Relaxed structures from a DFT study of an adlayer of acac on Ir(111)

They can include metastable forms and reference structures, such as a clean host or a free molecule. Learned potentials proposed many of the starting structures, and made any amorphous part.

A slab (C20H28Ir96O8), relaxed in rev-vdW-DF2 with the first 64 atoms held:
152
Lattice="10.9144 0 0 -5.4572 9.4522 0 0 0 30" pbc="T T F"
Ir 1.364 0.788 6
Ir 4.093 0.788 6
Ir 6.822 0.788 6
Ir 9.55 0.788 6
Ir 0 3.151 6
Ir 2.729 3.151 6
Ir 5.457 3.151 6
Ir 8.186 3.151 6
Ir -1.364 5.514 6
Ir 1.364 5.514 6
Ir 4.093 5.514 6
Ir 6.822 5.514 6
Ir -2.729 7.877 6
Ir 0 7.877 6
Ir 2.729 7.877 6
Ir 5.457 7.877 6
Ir 0 0 8.228
Ir 2.729 0 8.228
Ir 5.457 0 8.228
Ir 8.186 0 8.228
Ir -1.364 2.363 8.228
Ir 1.364 2.363 8.228
Ir 4.093 2.363 8.228
Ir 6.822 2.363 8.228
Ir -2.729 4.726 8.228
Ir 0 4.726 8.228
Ir 2.729 4.726 8.228
Ir 5.457 4.726 8.228
Ir -4.093 7.089 8.228
Ir -1.364 7.089 8.228
Ir 1.364 7.089 8.228
Ir 4.093 7.089 8.228
Ir 0 1.575 10.456
Ir 2.729 1.575 10.456
Ir 5.457 1.575 10.456
Ir 8.186 1.575 10.456
Ir -1.364 3.938 10.456
Ir 1.364 3.938 10.456
Ir 4.093 3.938 10.456
Ir 6.822 3.938 10.456
Ir -2.729 6.301 10.456
Ir 0 6.301 10.456
Ir 2.729 6.301 10.456
Ir 5.457 6.301 10.456
Ir -4.093 8.665 10.456
Ir -1.364 8.665 10.456
Ir 1.364 8.665 10.456
Ir 4.093 8.665 10.456
Ir 1.364 0.788 12.684
Ir 4.093 0.788 12.684
Ir 6.822 0.788 12.684
Ir 9.55 0.788 12.684
Ir 0 3.151 12.684
Ir 2.729 3.151 12.684
Ir 5.457 3.151 12.684
Ir 8.186 3.151 12.684
Ir -1.364 5.514 12.684
Ir 1.364 5.514 12.684
Ir 4.093 5.514 12.684
Ir 6.822 5.514 12.684
Ir -2.729 7.877 12.684
Ir 0 7.877 12.684
Ir 2.729 7.877 12.684
Ir 5.457 7.877 12.684
Ir 0.021 0.011 14.932
Ir 5.463 0.003 14.905
Ir 8.191 0.003 14.89
Ir 1.381 2.337 14.921
Ir 4.099 2.362 14.886
Ir 6.845 2.371 14.94
Ir -2.702 4.709 14.915
Ir 0.007 4.717 14.896
Ir 2.733 4.748 14.899
Ir 5.479 4.744 14.923
Ir -4.079 7.092 14.887
Ir -1.337 7.093 14.921
Ir 1.361 7.089 14.932
Ir 4.11 7.091 14.905
Ir 9.548 2.355 14.962
Ir -2.714 9.433 14.955
Ir 4.088 3.946 17.028
Ir -2.719 6.306 17.042
Ir 2.732 1.548 17.114
Ir 0.021 1.565 17.124
Ir 5.438 1.615 17.075
Ir -1.407 3.927 17.107
Ir 1.402 3.92 17.062
Ir 6.818 3.951 17.122
Ir 2.728 6.305 17.104
Ir 5.418 6.309 17.103
Ir 1.322 8.64 17.062
Ir -1.336 8.655 17.138
Ir 4.082 8.68 17.052
Ir 0.013 6.204 17.229
Ir -4.089 8.603 17.211
Ir 8.156 1.495 17.261
C 1.119 4.085 19.106
O -1.227 4.358 19.116
C -3.014 6.493 19.077
O 5.56 6.793 19.12
C 3.706 8.876 19.082
C 8.045 0.48 19.186
C 5.318 1.611 19.172
O 0.193 1.844 19.224
O 6.97 4.242 19.224
C -0.047 5.102 19.17
O 2.905 6.57 19.207
C -4.165 7.51 19.156
O -0.971 8.773 19.188
O 1.357 9.092 19.209
O 2.942 1.87 19.294
H 6.158 2.192 19.546
H -2.131 6.94 19.535
H 4.592 9.32 19.544
C 4.093 2.263 19.642
H 2.003 4.513 19.595
C 5.402 0.165 19.678
C 0.702 2.837 19.795
C 7.549 5.22 19.764
C 3.43 7.57 19.759
H 4.615 4.269 20.128
H 9.216 1.847 20.283
H -0.619 6.87 20.333
C -4.017 8.463 20.334
H -3.014 8.909 20.292
H -4.746 9.28 20.323
C 8.249 1.355 20.414
C 0.039 5.999 20.395
H 7.509 2.15 20.545
H 1.065 6.368 20.497
C 4.226 3.375 20.649
H 3.267 3.622 21.113
C 5.401 0.06 21.208
H 8.287 0.746 21.336
C 0.728 2.764 21.301
C 7.653 5.16 21.265
H -0.222 5.414 21.297
C 3.588 7.474 21.253
H -4.122 7.905 21.285
H 4.966 3.108 21.42
H 0.208 8.494 21.518
H 4.38 0.275 21.562
H 1.138 1.796 21.622
H 7.879 4.136 21.595
H -2.508 5.856 21.649
H 3.734 6.428 21.554
H 4.419 8.093 21.61
H 6.091 0.772 21.674
H -0.311 2.83 21.665
H 1.299 3.585 21.749
H 6.67 5.449 21.678
H 2.658 7.845 21.72

A slab (C20H28Ir96O8), relaxed in rev-vdW-DF2 with the first 64 atoms held:
152
Lattice="10.9144 0 0 -5.4572 9.4522 0 0 0 30" pbc="T T F"
Ir 1.364 0.788 6
Ir 4.093 0.788 6
Ir 6.822 0.788 6
Ir 9.55 0.788 6
Ir 0 3.151 6
Ir 2.729 3.151 6
Ir 5.457 3.151 6
Ir 8.186 3.151 6
Ir -1.364 5.514 6
Ir 1.364 5.514 6
Ir 4.093 5.514 6
Ir 6.822 5.514 6
Ir -2.729 7.877 6
Ir 0 7.877 6
Ir 2.729 7.877 6
Ir 5.457 7.877 6
Ir 0 0 8.228
Ir 2.729 0 8.228
Ir 5.457 0 8.228
Ir 8.186 0 8.228
Ir -1.364 2.363 8.228
Ir 1.364 2.363 8.228
Ir 4.093 2.363 8.228
Ir 6.822 2.363 8.228
Ir -2.729 4.726 8.228
Ir 0 4.726 8.228
Ir 2.729 4.726 8.228
Ir 5.457 4.726 8.228
Ir -4.093 7.089 8.228
Ir -1.364 7.089 8.228
Ir 1.364 7.089 8.228
Ir 4.093 7.089 8.228
Ir 0 1.575 10.456
Ir 2.729 1.575 10.456
Ir 5.457 1.575 10.456
Ir 8.186 1.575 10.456
Ir -1.364 3.938 10.456
Ir 1.364 3.938 10.456
Ir 4.093 3.938 10.456
Ir 6.822 3.938 10.456
Ir -2.729 6.301 10.456
Ir 0 6.301 10.456
Ir 2.729 6.301 10.456
Ir 5.457 6.301 10.456
Ir -4.093 8.665 10.456
Ir -1.364 8.665 10.456
Ir 1.364 8.665 10.456
Ir 4.093 8.665 10.456
Ir 1.364 0.788 12.684
Ir 4.093 0.788 12.684
Ir 6.822 0.788 12.684
Ir 9.55 0.788 12.684
Ir 0 3.151 12.684
Ir 2.729 3.151 12.684
Ir 5.457 3.151 12.684
Ir 8.186 3.151 12.684
Ir -1.364 5.514 12.684
Ir 1.364 5.514 12.684
Ir 4.093 5.514 12.684
Ir 6.822 5.514 12.684
Ir -2.729 7.877 12.684
Ir 0 7.877 12.684
Ir 2.729 7.877 12.684
Ir 5.457 7.877 12.684
Ir 5.476 0.013 14.922
Ir 8.172 0.004 14.934
Ir 10.91 0 14.906
Ir 1.345 2.359 14.918
Ir 4.098 2.362 14.886
Ir 6.834 2.373 14.949
Ir 9.548 2.365 14.887
Ir 0.008 4.744 14.915
Ir 2.717 4.732 14.941
Ir 5.458 4.718 14.905
Ir 8.176 4.736 14.922
Ir -4.085 7.074 14.928
Ir -1.354 7.089 14.896
Ir 4.094 7.082 14.891
Ir -2.743 9.434 14.898
Ir 1.377 7.078 14.955
Ir 2.737 1.553 17.022
Ir -1.365 3.928 17.044
Ir 0.034 1.522 17.107
Ir 5.497 1.575 17.118
Ir 1.361 3.913 17.114
Ir 4.076 3.888 17.081
Ir 6.821 3.947 17.131
Ir 0.051 6.257 17.112
Ir 5.518 6.264 17.063
Ir -4.089 8.643 17.101
Ir 4.09 8.634 17.054
Ir -1.365 8.692 17.066
Ir 1.366 8.668 17.116
Ir 8.249 1.593 17.209
Ir -2.636 6.341 17.222
Ir 2.828 6.297 17.254
O -0.462 1.388 19.123
C -1.372 3.564 19.076
O -0.415 6.18 19.118
C 4.117 8.198 19.081
C -1.355 8.348 19.107
C 9.237 2.058 19.154
C 4.151 3.773 19.174
O 1.043 3.888 19.221
O 6.548 4.2 19.185
O 5.108 6.058 19.207
C 3.766 6.7 19.182
C -1.65 6.827 19.168
O -4.4 8.657 19.205
O 1.049 8.668 19.22
O 5.111 1.585 19.294
H -2.2 4.104 19.537
H 3.288 8.74 19.545
C 4.199 2.387 19.647
H 3.229 4.21 19.552
H -2.168 8.895 19.6
C 5.362 4.57 19.678
C -0.093 3.898 19.762
C -0.065 8.611 19.794
C 5.385 8.615 19.757
H 2.2 1.849 20.146
H 7.991 0.672 20.319
C 8.334 1.712 20.329
H 7.446 2.357 20.283
H -2.892 5.447 20.333
H 1.99 7.025 20.272
C 2.902 6.438 20.407
C -2.472 6.455 20.391
H 2.587 5.399 20.541
H -3.309 7.154 20.486
C 3.174 1.95 20.66
H 3.437 0.992 21.117
C 5.454 4.624 21.208
H 8.866 1.903 21.282
C -0.092 4.02 21.264
H -1.839 6.531 21.296
H 3.407 6.78 21.33
C -0.012 8.669 21.299
C 5.388 8.8 21.25
H 3.048 2.721 21.436
H 6.203 5.365 21.516
H 0.76 0.004 21.552
H 6.077 0.058 21.62
H 5.78 3.635 21.564
H -1.072 4.327 21.647
H 0.682 4.726 21.593
H 4.434 9.204 21.608
H 0.146 3.024 21.677
H 4.492 4.867 21.673
H 0.454 7.737 21.661
H 5.539 7.811 21.718
H -1.008 8.749 21.75

A slab (C25H35Ir96O10), relaxed in rev-vdW-DF2 with the first 64 atoms held:
166
Lattice="10.9144 0 0 -5.4572 9.4522 0 0 0 30" pbc="T T F"
Ir 1.364 0.788 6
Ir 4.093 0.788 6
Ir 6.822 0.788 6
Ir 9.55 0.788 6
Ir 0 3.151 6
Ir 2.729 3.151 6
Ir 5.457 3.151 6
Ir 8.186 3.151 6
Ir -1.364 5.514 6
Ir 1.364 5.514 6
Ir 4.093 5.514 6
Ir 6.822 5.514 6
Ir -2.729 7.877 6
Ir 0 7.877 6
Ir 2.729 7.877 6
Ir 5.457 7.877 6
Ir 0 0 8.228
Ir 2.729 0 8.228
Ir 5.457 0 8.228
Ir 8.186 0 8.228
Ir -1.364 2.363 8.228
Ir 1.364 2.363 8.228
Ir 4.093 2.363 8.228
Ir 6.822 2.363 8.228
Ir -2.729 4.726 8.228
Ir 0 4.726 8.228
Ir 2.729 4.726 8.228
Ir 5.457 4.726 8.228
Ir -4.093 7.089 8.228
Ir -1.364 7.089 8.228
Ir 1.364 7.089 8.228
Ir 4.093 7.089 8.228
Ir 0 1.575 10.456
Ir 2.729 1.575 10.456
Ir 5.457 1.575 10.456
Ir 8.186 1.575 10.456
Ir -1.364 3.938 10.456
Ir 1.364 3.938 10.456
Ir 4.093 3.938 10.456
Ir 6.822 3.938 10.456
Ir -2.729 6.301 10.456
Ir 0 6.301 10.456
Ir 2.729 6.301 10.456
Ir 5.457 6.301 10.456
Ir -4.093 8.665 10.456
Ir -1.364 8.665 10.456
Ir 1.364 8.665 10.456
Ir 4.093 8.665 10.456
Ir 1.364 0.788 12.684
Ir 4.093 0.788 12.684
Ir 6.822 0.788 12.684
Ir 9.55 0.788 12.684
Ir 0 3.151 12.684
Ir 2.729 3.151 12.684
Ir 5.457 3.151 12.684
Ir 8.186 3.151 12.684
Ir -1.364 5.514 12.684
Ir 1.364 5.514 12.684
Ir 4.093 5.514 12.684
Ir 6.822 5.514 12.684
Ir -2.729 7.877 12.684
Ir 0 7.877 12.684
Ir 2.729 7.877 12.684
Ir 5.457 7.877 12.684
Ir 0.009 0.002 14.892
Ir 5.446 0.015 14.949
Ir -1.355 2.346 14.928
Ir 6.849 2.345 14.914
Ir 1.373 2.361 14.915
Ir 4.104 2.365 14.932
Ir -2.712 4.715 14.888
Ir 0 4.724 14.928
Ir 2.73 4.749 14.919
Ir 5.465 4.72 14.876
Ir -4.088 7.094 14.899
Ir -1.352 7.098 14.932
Ir 1.346 7.088 14.921
Ir 4.099 7.089 14.925
Ir 2.73 9.444 14.887
Ir -2.721 9.439 14.959
Ir 4.051 3.971 17.049
Ir -2.743 6.3 17.037
Ir 4.147 8.649 17.044
Ir 0.064 1.586 17.134
Ir 2.768 1.562 17.079
Ir 5.498 1.609 17.114
Ir -1.386 3.923 17.085
Ir 6.847 3.929 17.064
Ir 1.366 3.958 17.083
Ir 2.709 6.355 17.1
Ir -4.105 8.627 17.119
Ir 1.366 8.677 17.077
Ir 8.248 1.501 17.202
Ir 5.476 6.231 17.168
Ir -0.038 6.261 17.237
Ir -1.365 8.62 17.193
O 4.131 4.43 19.002
C 8.377 0.59 19.13
O 2.781 1.679 19.132
O -1.519 3.987 19.127
C 6.47 4.222 19.078
C 5.288 5.206 19.079
C 1.787 8.998 19.078
O 4.114 9.117 19.129
C 0.373 1.48 19.238
O 1.5 4.075 19.152
O -4.487 8.619 19.152
O 5.573 1.988 19.256
O 2.578 6.728 19.276
O -1.22 8.818 19.312
C -0.073 5.886 19.351
H 0.881 9.41 19.541
H 7.318 4.673 19.604
C 0.114 0.03 19.696
H -0.331 2.166 19.728
C 1.733 1.751 19.801
C 5.964 3.036 19.809
C 2.245 7.802 19.823
C -1.098 4.923 19.864
C 1.039 5.006 19.862
H -0.113 6.805 19.95
H 4.599 7.005 19.997
H 8.248 2.542 20.065
C 5.242 6.164 20.234
C 8.335 1.494 20.356
H 6.239 6.558 20.436
H -3.006 7.171 20.454
C -1.477 8.634 20.566
H 4.479 1.161 20.972
H 7.483 1.231 20.992
H 9.23 1.417 20.977
H 4.848 5.662 21.137
C -2.33 7.693 21.132
C 5.488 9.196 21.207
C 1.945 1.948 21.277
C 5.81 3.192 21.307
C -1.483 4.773 21.311
C 1.472 5.033 21.299
H 2.568 4.978 21.335
C 2.335 7.916 21.324
H 2.738 2.686 21.429
H -2.572 4.864 21.416
H 4.82 8.356 21.396
H 5.731 0.048 21.508
C 4.646 0.202 21.459
H 4.765 3.481 21.504
H -4.428 8.897 21.545
H -1.221 3.754 21.643
H 2.711 8.903 21.607
H 2.287 1.001 21.714
H 6.454 3.994 21.685
H -0.308 0.595 21.807
H 1.031 2.248 21.798
H 1.07 4.167 21.832
H 1.11 5.917 21.822
H 2.974 7.141 21.756
H 1.328 7.839 21.766
H 6.01 2.272 21.861
H -1.012 5.507 21.967
H 6.636 6.337 22.421
H 4.271 0.182 22.486
C -2.337 7.393 22.546
C -3.561 6.721 23.155
O -1.385 7.631 23.319
H -3.238 5.915 23.83
H -4.083 7.467 23.778

A slab (C25H35Ir96O10), relaxed in rev-vdW-DF2 with the first 64 atoms held:
166
Lattice="10.9144 0 0 -5.4572 9.4522 0 0 0 30" pbc="T T F"
Ir 1.364 0.788 6
Ir 4.093 0.788 6
Ir 6.822 0.788 6
Ir 9.55 0.788 6
Ir 0 3.151 6
Ir 2.729 3.151 6
Ir 5.457 3.151 6
Ir 8.186 3.151 6
Ir -1.364 5.514 6
Ir 1.364 5.514 6
Ir 4.093 5.514 6
Ir 6.822 5.514 6
Ir -2.729 7.877 6
Ir 0 7.877 6
Ir 2.729 7.877 6
Ir 5.457 7.877 6
Ir 0 0 8.228
Ir 2.729 0 8.228
Ir 5.457 0 8.228
Ir 8.186 0 8.228
Ir -1.364 2.363 8.228
Ir 1.364 2.363 8.228
Ir 4.093 2.363 8.228
Ir 6.822 2.363 8.228
Ir -2.729 4.726 8.228
Ir 0 4.726 8.228
Ir 2.729 4.726 8.228
Ir 5.457 4.726 8.228
Ir -4.093 7.089 8.228
Ir -1.364 7.089 8.228
Ir 1.364 7.089 8.228
Ir 4.093 7.089 8.228
Ir 0 1.575 10.456
Ir 2.729 1.575 10.456
Ir 5.457 1.575 10.456
Ir 8.186 1.575 10.456
Ir -1.364 3.938 10.456
Ir 1.364 3.938 10.456
Ir 4.093 3.938 10.456
Ir 6.822 3.938 10.456
Ir -2.729 6.301 10.456
Ir 0 6.301 10.456
Ir 2.729 6.301 10.456
Ir 5.457 6.301 10.456
Ir -4.093 8.665 10.456
Ir -1.364 8.665 10.456
Ir 1.364 8.665 10.456
Ir 4.093 8.665 10.456
Ir 1.364 0.788 12.684
Ir 4.093 0.788 12.684
Ir 6.822 0.788 12.684
Ir 9.55 0.788 12.684
Ir 0 3.151 12.684
Ir 2.729 3.151 12.684
Ir 5.457 3.151 12.684
Ir 8.186 3.151 12.684
Ir -1.364 5.514 12.684
Ir 1.364 5.514 12.684
Ir 4.093 5.514 12.684
Ir 6.822 5.514 12.684
Ir -2.729 7.877 12.684
Ir 0 7.877 12.684
Ir 2.729 7.877 12.684
Ir 5.457 7.877 12.684
Ir 0.006 0.003 14.913
Ir 8.18 0.018 14.907
Ir 1.369 2.348 14.931
Ir 4.094 2.345 14.9
Ir 9.562 2.339 14.943
Ir 6.832 2.361 14.894
Ir -2.718 4.709 14.904
Ir 0.011 4.71 14.918
Ir 2.754 4.717 14.909
Ir 5.476 4.736 14.916
Ir -4.092 7.107 14.903
Ir -1.341 7.089 14.928
Ir 1.369 7.08 14.933
Ir 4.097 7.105 14.885
Ir -2.721 9.437 14.935
Ir 0.015 9.417 14.937
Ir 5.463 1.571 17.047
Ir -2.748 6.311 17.044
Ir 2.744 6.256 17.023
Ir 2.764 1.553 17.075
Ir -1.335 3.935 17.079
Ir 1.392 3.932 17.083
Ir 4.141 3.909 17.067
Ir 6.866 4.008 17.075
Ir -4.078 8.645 17.121
Ir 1.368 8.654 17.113
Ir 4.051 8.714 17.07
Ir 0.034 1.556 17.216
Ir 8.141 1.623 17.223
Ir -0.011 6.259 17.201
Ir 5.421 6.361 17.173
Ir -1.351 8.602 17.195
O 7.127 3.688 19.039
O 3.19 6.136 18.974
O 2.854 1.659 19.132
C 5.789 1.811 19.072
C 7.244 2.281 19.118
O -1.335 3.984 19.142
C 4.415 6.808 19.067
C 3.958 8.271 19.069
O 4.33 3.756 19.166
O 1.61 4.122 19.16
O 1.57 8.553 19.245
O -4.145 8.693 19.218
C 0.471 1.491 19.325
C 0.057 5.934 19.308
O -1.247 8.722 19.383
H 5.601 0.843 19.546
H 4.618 8.967 19.605
C 1.829 1.892 19.82
C 5.035 2.908 19.75
C 1.219 5.127 19.81
C 2.672 8.362 19.8
C 0.711 0.113 19.909
H -0.284 2.023 19.918
C -0.911 4.923 19.856
H 5.724 5.316 19.916
H 0.004 6.868 19.875
H 8.911 1.277 20.108
C 5.298 6.29 20.17
H -2.904 6.774 20.217
H 6.128 6.977 20.318
C 8.022 1.859 20.362
C -1.539 8.367 20.591
H 8.351 2.744 20.912
H 7.389 1.26 21.027
C -2.45 7.39 20.997
H 4.741 6.186 21.12
H 5.574 0.137 21.207
C 5.196 3.069 21.24
C 1.724 5.345 21.208
H 2.816 5.259 21.215
C 2.074 2.268 21.251
H 2.734 3.132 21.272
C -1.179 4.746 21.327
C 2.731 8.311 21.303
C -4.979 9.321 21.387
H 6.253 3.262 21.464
H -2.256 4.636 21.475
H 4.609 3.915 21.614
H 1.414 6.326 21.567
H 3.304 7.438 21.636
H 5.497 8.335 21.561
H -0.712 3.803 21.663
H 1.733 8.304 21.749
C -0.72 9.06 21.666
H 3.269 9.191 21.674
H -0.188 0.639 21.799
H 2.588 1.451 21.773
H 4.916 2.152 21.769
H 1.146 2.49 21.79
H 1.313 4.606 21.904
H 6.879 5.391 21.904
H -0.819 5.577 21.937
H -4.04 9.332 21.955
H 4.124 0.297 22.262
C -2.843 7.204 22.37
H -0.36 8.332 22.409
C 7.151 6.045 22.74
H 6.231 6.457 23.184
O -2.522 7.959 23.315
H 7.641 5.455 23.53

A slab (C25H35Ir96O10), relaxed in rev-vdW-DF2 with the first 64 atoms held:
166
Lattice="10.9144 0 0 -5.4572 9.4522 0 0 0 30" pbc="T T F"
Ir 1.364 0.788 6
Ir 4.093 0.788 6
Ir 6.822 0.788 6
Ir 9.55 0.788 6
Ir 0 3.151 6
Ir 2.729 3.151 6
Ir 5.457 3.151 6
Ir 8.186 3.151 6
Ir -1.364 5.514 6
Ir 1.364 5.514 6
Ir 4.093 5.514 6
Ir 6.822 5.514 6
Ir -2.729 7.877 6
Ir 0 7.877 6
Ir 2.729 7.877 6
Ir 5.457 7.877 6
Ir 0 0 8.228
Ir 2.729 0 8.228
Ir 5.457 0 8.228
Ir 8.186 0 8.228
Ir -1.364 2.363 8.228
Ir 1.364 2.363 8.228
Ir 4.093 2.363 8.228
Ir 6.822 2.363 8.228
Ir -2.729 4.726 8.228
Ir 0 4.726 8.228
Ir 2.729 4.726 8.228
Ir 5.457 4.726 8.228
Ir -4.093 7.089 8.228
Ir -1.364 7.089 8.228
Ir 1.364 7.089 8.228
Ir 4.093 7.089 8.228
Ir 0 1.575 10.456
Ir 2.729 1.575 10.456
Ir 5.457 1.575 10.456
Ir 8.186 1.575 10.456
Ir -1.364 3.938 10.456
Ir 1.364 3.938 10.456
Ir 4.093 3.938 10.456
Ir 6.822 3.938 10.456
Ir -2.729 6.301 10.456
Ir 0 6.301 10.456
Ir 2.729 6.301 10.456
Ir 5.457 6.301 10.456
Ir -4.093 8.665 10.456
Ir -1.364 8.665 10.456
Ir 1.364 8.665 10.456
Ir 4.093 8.665 10.456
Ir 1.364 0.788 12.684
Ir 4.093 0.788 12.684
Ir 6.822 0.788 12.684
Ir 9.55 0.788 12.684
Ir 0 3.151 12.684
Ir 2.729 3.151 12.684
Ir 5.457 3.151 12.684
Ir 8.186 3.151 12.684
Ir -1.364 5.514 12.684
Ir 1.364 5.514 12.684
Ir 4.093 5.514 12.684
Ir 6.822 5.514 12.684
Ir -2.729 7.877 12.684
Ir 0 7.877 12.684
Ir 2.729 7.877 12.684
Ir 5.457 7.877 12.684
Ir 0.006 0.004 14.913
Ir 8.179 0.018 14.906
Ir 1.369 2.348 14.933
Ir 4.094 2.346 14.903
Ir 9.562 2.338 14.942
Ir 6.831 2.36 14.894
Ir -2.717 4.709 14.901
Ir 0.012 4.71 14.917
Ir 2.755 4.717 14.91
Ir 5.475 4.736 14.916
Ir -4.092 7.107 14.901
Ir -1.34 7.09 14.927
Ir 1.369 7.08 14.934
Ir 4.097 7.106 14.885
Ir -2.721 9.439 14.935
Ir 0.014 9.418 14.939
Ir -2.749 6.309 17.04
Ir 2.745 6.257 17.025
Ir 2.765 1.556 17.082
Ir 5.464 1.573 17.055
Ir -1.334 3.933 17.076
Ir 1.393 3.933 17.086
Ir 4.142 3.909 17.07
Ir 6.868 4.006 17.069
Ir -4.078 8.645 17.117
Ir 1.367 8.654 17.115
Ir 4.049 8.715 17.07
Ir 0.035 1.554 17.217
Ir 8.143 1.622 17.224
Ir -0.011 6.256 17.201
Ir 5.423 6.364 17.171
Ir -1.352 8.599 17.182
O 7.142 3.695 19.029
O 3.2 6.144 18.976
O 2.843 1.675 19.148
C 5.803 1.821 19.081
C 7.258 2.284 19.118
O -1.327 3.967 19.136
C 4.42 6.823 19.065
C 3.956 8.284 19.072
O 4.34 3.765 19.173
O 1.618 4.135 19.163
O -4.134 8.688 19.214
C 0.463 1.482 19.327
C 0.046 5.931 19.309
O 1.564 8.555 19.251
O -1.296 8.699 19.314
H 5.628 0.857 19.567
H 4.618 8.983 19.605
C 1.811 1.904 19.828
C 5.07 2.939 19.759
C 1.217 5.138 19.81
C 2.669 8.373 19.804
C 0.719 0.105 19.907
H -0.303 2.002 19.917
C -0.906 4.901 19.856
H 5.732 5.334 19.899
H -0.023 6.862 19.877
H 8.921 1.302 20.143
C 5.314 6.308 20.161
H -2.857 6.727 20.271
H 6.152 6.99 20.297
C 8.014 1.867 20.376
C -1.585 8.407 20.542
H 8.309 2.75 20.947
H 7.371 1.251 21.015
C -2.359 7.354 21.015
H 4.263 0.935 21.071
H 4.768 6.207 21.118
C 5.301 3.192 21.235
H 2.821 5.3 21.205
C 1.729 5.377 21.202
C 2.022 2.317 21.256
H 2.744 3.131 21.278
H 6.293 3.654 21.329
C -1.158 4.7 21.328
C 2.731 8.33 21.309
C -4.942 9.297 21.389
H -2.237 4.62 21.492
C -1.017 9.41 21.513
H -0.719 3.734 21.631
H 4.569 3.904 21.632
H 1.408 6.358 21.553
H 3.297 7.454 21.645
H 5.476 8.338 21.555
H 0.072 9.281 21.603
H 1.085 2.628 21.729
H 3.272 9.21 21.676
H -0.081 0.644 21.847
H 2.442 1.496 21.848
H 5.31 2.282 21.84
H 1.732 8.323 21.76
H 1.33 4.646 21.912
H 6.832 5.523 21.95
H -3.976 9.226 21.906
H -0.762 5.499 21.955
C -2.583 7.075 22.419
H -1.441 9.318 22.518
C 7.215 6.107 22.792
H 6.376 6.687 23.212
O -1.944 7.558 23.376
H 7.572 5.441 23.59
